Relaxed structures from a DFT study of these cases:
- a single Ru adatom on a free monolayer of MoS2, with one top S in 16 missing
- a 2-atom Ru cluster on a free monolayer of MoS2, with one top S in 16 missing
- a 3-atom Ru cluster on a free monolayer of MoS2, with one top S in 16 missing
- a 4-atom Ru cluster on a free monolayer of MoS2, with one top S in 16 missing
- a 5-atom Ru cluster on a free monolayer of MoS2, with one top S in 16 missing
- a 6-atom Ru cluster on a free monolayer of MoS2, with one top S in 16 missing

They can include metastable forms and reference structures, such as a clean host or a free molecule. Learned potentials proposed many of the starting structures, and made any amorphous part.

A slab (Mo16Ru5S31, net moment 4 μB), relaxed in rev-vdW-DF2 with the first atom held:
52
Lattice="12.6927 0 0 -6.3464 10.9922 0 0 0 21.7" pbc="T T F"
S 1.587 0.916 2.052
S 4.662 6.401 1.93
S 4.761 0.926 2.042
S -0.034 3.713 2.037
S 3.144 3.697 2.015
S 6.335 3.678 2.024
S -1.614 6.442 2.048
S 1.528 6.435 2.028
S 7.989 6.387 1.956
S 3.127 9.185 2.026
S 6.363 9.19 2.016
S 7.909 0.925 2.053
S 11.083 0.9 2.064
S 9.506 3.679 2.055
S -3.207 9.203 2.08
S -0.041 9.201 2.068
Mo 6.32 7.272 3.393
Mo 0.017 1.889 3.575
Mo 3.193 1.879 3.591
Mo 6.325 1.868 3.614
Mo 9.469 1.858 3.59
Mo -1.613 4.62 3.63
Mo 1.567 4.614 3.605
Mo 4.746 4.613 3.568
Mo 7.896 4.602 3.6
Mo -3.198 7.361 3.608
Mo -0.036 7.36 3.62
Mo 3.122 7.352 3.575
Mo 4.75 9.977 3.594
Mo -4.801 10.097 3.647
Mo 1.558 10.092 3.639
Mo -1.614 10.12 3.651
S 11.126 0.836 5.035
S 4.706 6.483 5.143
S 7.883 0.925 5.245
S 1.645 1.029 5.192
S 4.748 0.97 5.195
S -0.025 3.718 5.217
S 3.178 3.716 5.155
S 6.316 3.708 5.172
S 1.558 6.439 5.167
S -1.616 6.458 5.187
S 7.875 6.521 5.152
S 3.152 9.148 5.222
S -3.243 9.19 5.239
S -0.031 9.18 5.207
S 9.501 3.733 5.256
Ru 6.258 8.258 5.63
Ru 9.731 1.752 6.365
Ru -5.216 10.219 6.396
Ru -0.151 1.642 6.477
Ru 4.988 10.208 6.525

A slab (Mo16Ru5S31), relaxed in PBEsol with the first atom held:
52
Lattice="12.6927 0 0 -6.3464 10.9922 0 0 0 21.7" pbc="T T F"
S 1.587 0.916 2.052
S 4.761 0.907 2.094
S 7.92 0.907 2.094
S 11.093 0.916 2.052
S 3.184 3.644 2.105
S 6.34 3.642 2.103
S 9.497 3.643 2.105
S -0.006 3.657 2.079
S -1.597 6.386 2.083
S 1.585 6.386 2.083
S 4.783 6.402 2.115
S 7.898 6.402 2.115
S -3.159 9.125 2.055
S -0.006 9.142 2.077
S 3.147 9.125 2.055
S 6.341 9.106 2.065
Mo -4.767 10.059 3.534
Mo 4.755 10.059 3.534
Mo -0.006 1.805 3.607
Mo 3.174 1.796 3.645
Mo 9.507 1.797 3.645
Mo -1.597 4.558 3.636
Mo 1.585 4.558 3.636
Mo -3.184 7.319 3.631
Mo -0.006 7.31 3.626
Mo 3.172 7.319 3.631
Mo -1.587 10.065 3.626
Mo 1.576 10.065 3.626
Mo 6.34 1.813 3.66
Mo 4.779 4.552 3.657
Mo 7.902 4.552 3.657
Mo 6.34 7.343 3.662
S 1.536 0.84 5.178
S 11.144 0.839 5.178
S 4.751 0.883 5.196
S 7.93 0.882 5.196
S -0.006 3.635 5.167
S 3.168 3.634 5.185
S 6.341 3.639 5.222
S 9.512 3.634 5.185
S -1.589 6.396 5.172
S 1.577 6.396 5.172
S 4.736 6.414 5.226
S 7.945 6.413 5.226
S -0.006 9.142 5.174
S -3.224 9.154 5.158
S 3.212 9.154 5.158
Ru -5.184 9.818 6.311
Ru 5.171 9.817 6.312
Ru 6.34 7.541 6.434
Ru 5.24 8.722 8.319
Ru 7.443 8.722 8.318

A slab (Mo16Ru5S31), relaxed in rev-vdW-DF2 with the first atom held:
52
Lattice="12.6927 0 0 -6.3464 10.9922 0 0 0 21.7" pbc="T T F"
S 1.587 0.916 2.052
S 4.763 0.917 2.087
S 7.923 0.916 2.087
S 11.098 0.916 2.052
S -0.004 3.663 2.074
S 3.185 3.653 2.098
S 6.343 3.652 2.096
S 9.5 3.653 2.098
S -1.597 6.396 2.077
S 1.589 6.396 2.077
S 4.789 6.415 2.113
S 7.896 6.415 2.113
S -3.165 9.139 2.054
S 3.158 9.14 2.054
S 6.343 9.119 2.055
S -0.004 9.152 2.069
Mo -0.004 1.813 3.622
Mo -1.595 4.568 3.65
Mo 1.587 4.568 3.65
Mo -3.183 7.329 3.644
Mo -0.004 7.32 3.638
Mo 3.176 7.329 3.644
Mo -4.775 10.062 3.56
Mo -1.585 10.075 3.638
Mo 1.578 10.075 3.638
Mo 4.768 10.061 3.56
Mo 3.176 1.805 3.657
Mo 6.343 1.822 3.673
Mo 9.509 1.805 3.657
Mo 4.782 4.56 3.669
Mo 7.903 4.56 3.67
Mo 6.342 7.366 3.682
S 1.543 0.859 5.217
S 4.753 0.892 5.228
S 7.932 0.892 5.229
S 11.142 0.858 5.217
S -0.004 3.645 5.201
S 3.17 3.643 5.218
S 9.515 3.643 5.218
S -1.586 6.406 5.205
S 1.579 6.406 5.205
S -3.212 9.159 5.194
S -0.004 9.151 5.207
S 3.204 9.159 5.194
S 6.342 3.648 5.254
S 4.734 6.418 5.261
S 7.952 6.418 5.261
Ru -5.172 9.828 6.384
Ru 5.164 9.828 6.385
Ru 6.342 7.547 6.499
Ru 5.233 8.73 8.407
Ru 7.452 8.731 8.407

A slab (Mo16Ru6S31), relaxed in r2SCAN+rVV10 with the first atom held:
53
Lattice="12.6927 0 0 -6.3464 10.9922 0 0 0 21.7" pbc="T T F"
S 1.587 0.916 2.052
S 4.762 0.936 2.023
S 7.927 0.937 2.023
S 0.001 3.641 2.049
S -1.577 6.371 2.011
S 1.578 6.369 2.011
S -3.147 9.139 1.994
S 0 9.148 1.991
S 3.146 9.138 1.993
S 11.106 0.916 2.052
S 3.191 3.661 2.055
S 6.347 3.667 2.061
S 9.504 3.664 2.055
S 4.785 6.405 2.058
S 7.907 6.406 2.058
S 6.346 9.183 2.093
Mo 0.002 1.826 3.613
Mo 3.188 1.829 3.602
Mo 6.345 1.827 3.606
Mo 9.505 1.829 3.599
Mo -1.582 4.563 3.6
Mo 1.585 4.562 3.601
Mo 4.771 4.566 3.627
Mo 7.922 4.569 3.626
Mo -3.144 7.296 3.559
Mo 0.002 7.306 3.565
Mo 3.147 7.295 3.559
Mo 6.347 7.373 3.601
Mo -4.697 10.043 3.58
Mo 4.697 10.043 3.579
Mo -1.563 10.079 3.552
Mo 1.564 10.079 3.55
S 1.583 0.865 5.145
S 4.767 0.894 5.148
S 7.926 0.895 5.146
S 11.109 0.867 5.14
S -1.573 6.396 5.137
S 1.576 6.396 5.137
S -3.085 9.101 5.097
S 3.085 9.101 5.096
S 0.001 9.151 5.109
S 6.348 3.646 5.182
S 0 3.655 5.169
S 3.173 3.654 5.169
S 9.52 3.654 5.166
S 4.781 6.453 5.155
S 7.914 6.454 5.156
Ru -5.22 9.214 6.163
Ru 5.218 9.21 6.161
Ru 1.13 0.242 7.24
Ru 11.552 0.242 7.235
Ru 5.199 7.156 7.209
Ru 7.501 7.158 7.211

A slab (Mo16Ru6S31, net moment 2 μB), relaxed in r2SCAN+rVV10 with the first atom held:
53
Lattice="12.6927 0 0 -6.3464 10.9922 0 0 0 21.7" pbc="T T F"
S 1.587 0.916 2.052
S 4.764 0.865 2.094
S 7.903 0.864 2.095
S 11.079 0.917 2.051
S -0.014 3.641 2.095
S 3.167 3.644 2.095
S 6.333 3.622 2.108
S 9.498 3.646 2.097
S -1.595 6.367 2.112
S 1.566 6.366 2.111
S 4.767 6.382 2.142
S 7.898 6.383 2.144
S -3.156 9.089 2.087
S -0.013 9.109 2.112
S 3.128 9.089 2.086
S 6.333 9.097 2.087
Mo -0.013 1.793 3.619
Mo 3.186 1.803 3.632
Mo 9.48 1.804 3.631
Mo -4.774 10.064 3.56
Mo 4.745 10.062 3.559
Mo 6.333 1.786 3.663
Mo -1.6 4.537 3.664
Mo 1.572 4.537 3.663
Mo 4.751 4.525 3.67
Mo 7.912 4.527 3.672
Mo -3.179 7.273 3.671
Mo -0.014 7.284 3.675
Mo 3.152 7.272 3.668
Mo 6.332 7.332 3.706
Mo -1.591 10.033 3.659
Mo 1.567 10.032 3.66
S 1.599 0.845 5.178
S 11.067 0.846 5.172
S 4.746 0.873 5.211
S 7.921 0.873 5.211
S -0.014 3.599 5.208
S 3.156 3.606 5.214
S 6.332 3.61 5.228
S 9.508 3.608 5.214
S 4.713 6.341 5.245
S 7.943 6.347 5.248
S -1.594 6.361 5.229
S 1.567 6.361 5.228
S -3.259 9.115 5.192
S -0.013 9.12 5.227
S 3.236 9.112 5.196
Ru 6.33 9.516 5.642
Ru 6.309 7.327 6.637
Ru -4.498 8.883 7.097
Ru 4.47 8.897 7.11
Ru 1.228 0.091 7.219
Ru 11.427 0.114 7.216

A slab (Mo16Ru6S31, net moment 6 μB), relaxed in r2SCAN+rVV10 with the first atom held:
53
Lattice="12.6927 0 0 -6.3464 10.9922 0 0 0 21.7" pbc="T T F"
S 1.587 0.916 2.052
S 4.767 0.915 2.074
S 7.925 0.915 2.074
S 11.104 0.916 2.053
S 6.346 3.65 2.074
S -0.001 3.662 2.064
S 3.181 3.653 2.077
S 9.51 3.654 2.077
S -1.584 6.405 2.064
S 1.582 6.405 2.064
S 4.754 6.402 2.053
S 7.937 6.402 2.052
S -3.168 9.152 2.052
S -0.001 9.165 2.077
S 3.167 9.153 2.053
S 6.345 9.155 2.059
Mo -0.001 1.818 3.612
Mo 3.188 1.81 3.628
Mo 6.346 1.826 3.648
Mo 9.503 1.811 3.629
Mo -1.591 4.573 3.623
Mo 1.589 4.573 3.623
Mo 4.78 4.568 3.628
Mo 7.911 4.569 3.628
Mo -3.182 7.327 3.612
Mo -0.001 7.326 3.623
Mo 3.179 7.327 3.612
Mo 6.345 7.33 3.571
Mo -4.766 10.067 3.57
Mo -1.593 10.092 3.628
Mo 1.591 10.092 3.629
Mo 4.766 10.067 3.572
S 1.561 0.882 5.182
S 4.756 0.908 5.202
S 7.935 0.909 5.202
S 11.13 0.883 5.183
S -0.001 3.656 5.169
S 3.179 3.654 5.175
S 6.346 3.662 5.202
S 9.511 3.655 5.175
S -1.59 6.408 5.168
S 1.587 6.408 5.169
S 4.77 6.442 5.182
S 7.919 6.442 5.183
S -3.211 9.147 5.183
S 3.208 9.147 5.183
S -0.001 9.163 5.175
Ru 6.344 7.688 6.361
Ru -5.078 9.888 6.36
Ru 5.073 9.889 6.364
Ru 5.122 8.448 8.355
Ru 7.57 8.448 8.354
Ru 6.346 10.568 8.355

A slab (Mo16Ru6S31, net moment 2 μB), relaxed in PBEsol with the first atom held:
53
Lattice="12.6927 0 0 -6.3464 10.9922 0 0 0 21.7" pbc="T T F"
S 1.587 0.916 2.052
S 4.766 0.861 2.088
S 7.901 0.859 2.089
S 11.08 0.916 2.053
S -0.013 3.632 2.093
S 3.168 3.638 2.092
S 6.334 3.617 2.104
S 9.498 3.641 2.092
S -1.593 6.359 2.103
S 1.568 6.359 2.104
S 4.772 6.375 2.139
S 7.894 6.377 2.139
S -3.156 9.085 2.082
S -0.011 9.104 2.103
S 3.131 9.085 2.083
S 6.333 9.086 2.09
Mo -4.773 10.063 3.547
Mo 4.746 10.062 3.548
Mo -0.012 1.787 3.613
Mo 3.188 1.797 3.621
Mo 9.478 1.799 3.619
Mo -1.589 10.029 3.644
Mo 1.566 10.028 3.646
Mo 6.333 1.782 3.65
Mo -1.599 4.531 3.651
Mo 1.573 4.53 3.651
Mo 4.753 4.52 3.66
Mo 7.913 4.522 3.661
Mo -3.177 7.264 3.654
Mo -0.013 7.277 3.658
Mo 3.152 7.264 3.654
Mo 6.333 7.317 3.701
S 1.606 0.838 5.169
S 11.06 0.842 5.162
S 4.748 0.867 5.19
S 7.919 0.868 5.19
S -0.013 3.595 5.188
S 3.157 3.601 5.193
S 6.333 3.604 5.208
S 9.509 3.603 5.193
S 4.714 6.336 5.228
S 7.947 6.342 5.228
S -1.591 6.355 5.205
S 1.566 6.355 5.205
S -3.255 9.108 5.162
S -0.013 9.114 5.202
S 3.233 9.106 5.168
Ru 6.332 9.534 5.636
Ru 6.317 7.332 6.599
Ru -4.484 8.862 7.02
Ru 4.461 8.874 7.033
Ru 1.229 0.066 7.183
Ru 11.43 0.087 7.178

A slab (Mo16Ru6S31, net moment 2 μB), relaxed in rev-vdW-DF2 with the first atom held:
53
Lattice="12.6927 0 0 -6.3464 10.9922 0 0 0 21.7" pbc="T T F"
S 1.587 0.916 2.052
S 4.766 0.871 2.08
S 7.905 0.87 2.081
S 11.084 0.916 2.052
S -0.011 3.64 2.089
S 3.169 3.647 2.087
S 6.336 3.627 2.097
S 9.5 3.65 2.087
S -1.594 6.37 2.099
S 1.572 6.369 2.1
S 4.776 6.388 2.139
S 7.894 6.39 2.14
S -3.162 9.097 2.08
S -0.01 9.113 2.095
S 3.139 9.096 2.08
S 6.335 9.1 2.095
Mo -0.01 1.795 3.63
Mo 3.19 1.806 3.635
Mo 9.48 1.808 3.634
Mo -4.774 10.069 3.578
Mo 4.75 10.067 3.578
Mo 6.335 1.792 3.662
Mo -1.598 4.541 3.666
Mo 1.575 4.54 3.666
Mo 4.755 4.528 3.674
Mo 7.914 4.531 3.675
Mo -3.176 7.276 3.671
Mo -0.011 7.288 3.672
Mo 3.154 7.276 3.671
Mo 6.335 7.332 3.727
Mo -1.587 10.039 3.655
Mo 1.567 10.038 3.657
S 1.608 0.856 5.207
S 4.752 0.876 5.222
S 7.92 0.877 5.222
S 11.062 0.859 5.2
S -0.011 3.606 5.224
S 3.159 3.609 5.228
S 6.335 3.611 5.242
S 9.51 3.612 5.228
S -1.589 6.365 5.241
S 1.567 6.365 5.24
S -3.243 9.116 5.203
S -0.011 9.125 5.234
S 3.224 9.114 5.208
S 4.711 6.34 5.264
S 7.952 6.346 5.265
Ru 6.333 9.533 5.687
Ru 6.314 7.337 6.692
Ru -4.472 8.871 7.105
Ru 4.452 8.884 7.121
Ru 1.236 0.088 7.256
Ru 11.423 0.112 7.251

A slab (Mo16Ru6S31, net moment 6 μB), relaxed in PBEsol with the first atom held:
53
Lattice="12.6927 0 0 -6.3464 10.9922 0 0 0 21.7" pbc="T T F"
S 1.587 0.916 2.052
S 4.764 0.914 2.07
S 7.923 0.913 2.069
S 11.101 0.916 2.051
S 6.343 3.648 2.069
S -0.003 3.663 2.065
S 3.177 3.653 2.076
S 9.512 3.653 2.076
S -1.584 6.402 2.065
S 1.578 6.402 2.064
S 4.754 6.399 2.051
S 7.935 6.4 2.051
S -3.169 9.152 2.051
S -0.002 9.16 2.076
S 3.164 9.153 2.05
S 6.344 9.153 2.078
Mo -0.003 1.816 3.603
Mo 3.187 1.81 3.619
Mo 6.344 1.825 3.636
Mo 9.501 1.81 3.618
Mo -1.592 4.572 3.618
Mo 1.587 4.571 3.617
Mo 4.778 4.567 3.618
Mo 7.91 4.567 3.617
Mo -3.183 7.326 3.602
Mo -0.002 7.325 3.618
Mo 3.179 7.325 3.6
Mo 6.344 7.314 3.568
Mo -4.757 10.072 3.568
Mo -1.594 10.091 3.618
Mo 1.589 10.091 3.618
Mo 4.751 10.073 3.568
S 1.562 0.884 5.168
S 4.757 0.908 5.183
S 7.931 0.908 5.183
S 11.125 0.884 5.168
S -0.002 3.651 5.152
S 3.181 3.652 5.157
S 6.344 3.659 5.182
S 9.506 3.651 5.157
S -1.594 6.408 5.152
S 1.59 6.409 5.151
S 4.767 6.437 5.167
S 7.92 6.436 5.168
S -3.208 9.147 5.167
S 3.203 9.145 5.167
S -0.002 9.165 5.157
Ru 6.343 7.683 6.326
Ru -5.076 9.887 6.326
Ru 5.071 9.887 6.325
Ru 5.133 8.454 8.304
Ru 7.554 8.454 8.304
Ru 6.343 10.551 8.304

A slab (Mo16Ru6S31, net moment 6 μB), relaxed in rev-vdW-DF2 with the first atom held:
53
Lattice="12.6927 0 0 -6.3464 10.9922 0 0 0 21.7" pbc="T T F"
S 1.587 0.916 2.052
S 4.766 0.919 2.067
S 7.924 0.919 2.067
S 11.103 0.917 2.053
S -0.002 3.665 2.058
S 3.181 3.658 2.071
S 6.345 3.654 2.067
S 9.509 3.658 2.071
S -1.587 6.41 2.058
S 1.583 6.41 2.058
S 4.757 6.409 2.053
S 7.932 6.409 2.053
S -3.172 9.159 2.053
S -0.001 9.169 2.071
S 3.169 9.16 2.053
S 6.345 9.159 2.072
Mo -0.001 1.821 3.619
Mo 3.189 1.816 3.635
Mo 9.501 1.816 3.635
Mo -1.591 4.577 3.628
Mo 1.588 4.577 3.628
Mo 4.78 4.572 3.635
Mo 7.91 4.572 3.635
Mo -3.183 7.332 3.619
Mo -0.002 7.33 3.628
Mo 3.18 7.332 3.619
Mo 6.345 7.331 3.593
Mo -4.764 10.073 3.592
Mo -1.593 10.098 3.635
Mo 1.59 10.098 3.635
Mo 4.761 10.074 3.593
Mo 6.345 1.831 3.654
S 1.564 0.898 5.205
S 4.757 0.914 5.22
S 7.933 0.914 5.221
S 11.126 0.899 5.205
S -0.001 3.662 5.186
S 3.178 3.659 5.192
S 6.345 3.665 5.221
S 9.511 3.659 5.192
S -1.589 6.411 5.186
S 1.586 6.411 5.186
S 4.762 6.438 5.206
S 7.927 6.438 5.206
S -3.2 9.149 5.206
S 3.197 9.149 5.206
S -0.002 9.167 5.192
Ru 6.345 7.685 6.393
Ru -5.072 9.896 6.392
Ru 5.068 9.896 6.393
Ru 5.122 8.453 8.39
Ru 7.569 8.453 8.389
Ru 6.346 10.572 8.389
